Relaxed crystal structures

ZnGa3ON3 (Pmn21), relaxed in r2SCAN:
{"group": "Pmn2_1", "cell": {"a": 3.189, "b": 11.092, "c": 5.193}, "sites": [["Zn", "2a", 0, 0.0469, 0], ["Ga", "2a", 0, 0.214, 0.5031], ["Ga", "2a", 0, 0.5413, -0.0038], ["Ga", "2a", 0, 0.7071, 0.4957], ["O", "2a", 0, 0.05, 0.3909], ["N", "2a", 0, 0.2131, 0.8725], ["N", "2a", 0, 0.5402, 0.3726], ["N", "2a", 0, 0.7083, 0.8722]]}

MgGa2GeN4 (I-42m), relaxed in r2SCAN:
{"group": "I-42m", "cell": {"a": 4.574, "c": 8.815}, "sites": [["Mg", "2a", 0, 0, 0], ["Ga", "4d", 0, 0.5, 0.25], ["Ge", "2b", 0, 0, 0.5], ["N", "8i", 0.2319, 0.2319, 0.3742]]}

MgGa2SnN4 (Pc), relaxed in r2SCAN:
{"group": "Pn", "cell": {"a": 6.604, "b": 5.713, "c": 5.325, "beta": 89.93}, "sites": [["Mg", "2a", 0.625, 0.8386, 0], ["Ga", "2a", 0.1259, 0.8293, 0.0044], ["Ga", "2a", 0.875, 0.6711, 0.5052], ["Sn", "2a", 0.3768, 0.6624, 0.5041], ["N", "2a", 0.1169, 0.8197, 0.371], ["N", "2a", 0.8861, 0.676, 0.8718], ["N", "2a", 0.6346, 0.8444, 0.3943], ["N", "2a", 0.3652, 0.6566, 0.894]]}
